Relaxed surfaces of PdTe (P63/mmc)

Miller indices refer to the conventional cell with roughly a = 4.2 Å, c = 5.7 Å. A slab's termination, or an adsorbate's site, needn't be the most stable one. Unless it was free, the lattice is the bulk crystal's, which may come from another functional.

A (10-10) slab (6 Pd and 6 Te atoms), relaxed in r2SCAN:
12
Lattice="4.1825 0 0 0 5.7385 0 0 0 23.9391" pbc="T T F"
Te 0 4.304 7.25
Pd 2.091 2.887 8.425
Pd 2.091 5.721 8.425
Te 0 1.435 9.439
Te 2.091 4.304 10.85
Pd 0 0 11.97
Pd 0 2.869 11.97
Te 2.091 1.435 13.089
Te 0 4.304 14.5
Pd 2.091 0.018 15.514
Pd 2.091 2.851 15.514
Te 0 1.435 16.689

A (10-10) slab with H added as an adsorbate (1 H, 12 Pd and 12 Te atoms), relaxed in r2SCAN with the first 14 atoms held:
25
Lattice="4.1825 5.7385 0 -4.1825 5.7385 0 0 0 23.9391" pbc="T T F"
Te 0 4.304 6
Te 0 10.042 6
Pd -2.091 2.887 7.175
Pd 2.091 2.887 7.175
Pd -2.091 5.721 7.175
Pd 2.091 5.721 7.175
Te 0 1.435 8.189
Te 0 7.173 8.189
Te -2.091 4.304 9.6
Te 2.091 4.304 9.6
Pd 0 0 10.72
Pd 0 2.869 10.72
Pd 0 5.739 10.72
Pd 0 8.608 10.72
Te -2.091 7.133 11.843
Te 2.092 7.212 11.842
Te 0.059 4.303 13.206
Te -0.06 10.043 13.207
Pd 2.092 5.799 14.251
Pd -2.091 8.546 14.252
Pd -2.091 2.902 14.35
Pd -2.092 5.704 14.35
H -2.09 4.303 15.368
Te 0.001 1.434 15.5
Te 0 7.172 15.498

A (10-10) slab with H added as an adsorbate (1 H, 12 Pd and 12 Te atoms), relaxed in r2SCAN with the first 14 atoms held:
25
Lattice="4.1825 5.7385 0 -4.1825 5.7385 0 0 0 23.9391" pbc="T T F"
Te 0 4.304 6
Te 0 10.042 6
Pd -2.091 2.887 7.175
Pd 2.091 2.887 7.175
Pd -2.091 5.721 7.175
Pd 2.091 5.721 7.175
Te 0 1.435 8.189
Te 0 7.173 8.189
Te -2.091 4.304 9.6
Te 2.091 4.304 9.6
Pd 0 0 10.72
Pd 0 2.869 10.72
Pd 0 5.739 10.72
Pd 0 8.608 10.72
Te -2.085 7.173 11.817
Te 2.074 7.173 11.839
Te 0.066 4.171 13.25
Te 0.066 10.175 13.25
Pd -1.93 5.8 14.152
Pd -1.93 8.547 14.152
Pd 2.032 5.682 14.344
Pd 2.032 8.664 14.344
H 0.973 1.435 14.976
Te 0.041 7.173 15.467
Te -0.599 1.435 15.902

A (10-10) slab with H added as an adsorbate (1 H, 12 Pd and 12 Te atoms), relaxed in r2SCAN with the first 14 atoms held:
25
Lattice="4.1825 5.7385 0 -4.1825 5.7385 0 0 0 23.9391" pbc="T T F"
Te 0 4.304 6
Te 0 10.042 6
Pd -2.091 2.887 7.175
Pd 2.091 2.887 7.175
Pd -2.091 5.721 7.175
Pd 2.091 5.721 7.175
Te 0 1.435 8.189
Te 0 7.173 8.189
Te -2.091 4.304 9.6
Te 2.091 4.304 9.6
Pd 0 0 10.72
Pd 0 2.869 10.72
Pd 0 5.739 10.72
Pd 0 8.608 10.72
Te -2.099 7.173 11.844
Te 2.099 7.173 11.844
Te 0 4.29 13.217
Te 0 10.056 13.217
Pd -2.017 5.743 14.254
Pd 2.017 5.743 14.254
Pd -2.017 8.603 14.254
Pd 2.017 8.603 14.254
Te 0 1.435 15.441
Te 0 7.173 15.464
H 0 1.435 17.129

A (10-10) slab with CO added as an adsorbate (1 C, 1 O, 12 Pd and 12 Te atoms), relaxed in r2SCAN with the first 14 atoms held:
26
Lattice="4.1825 5.7385 0 -4.1825 5.7385 0 0 0 23.9391" pbc="T T F"
Te 0 4.304 6
Te 0 10.042 6
Pd -2.091 2.887 7.175
Pd 2.091 2.887 7.175
Pd -2.091 5.721 7.175
Pd 2.091 5.721 7.175
Te 0 1.435 8.189
Te 0 7.173 8.189
Te -2.091 4.304 9.6
Te 2.091 4.304 9.6
Pd 0 0 10.72
Pd 0 2.869 10.72
Pd 0 5.739 10.72
Pd 0 8.608 10.72
Te -2.09 7.078 11.88
Te 2.092 7.268 11.88
Te 0.109 4.304 13.171
Te -0.103 10.043 13.172
Pd 2.094 5.813 14.253
Pd -2.088 8.534 14.252
Pd -2.087 2.932 14.424
Pd -2.087 5.676 14.424
Te 0.004 1.434 15.502
Te 0.004 7.175 15.501
C -2.084 4.305 15.974
O -2.081 4.306 17.127
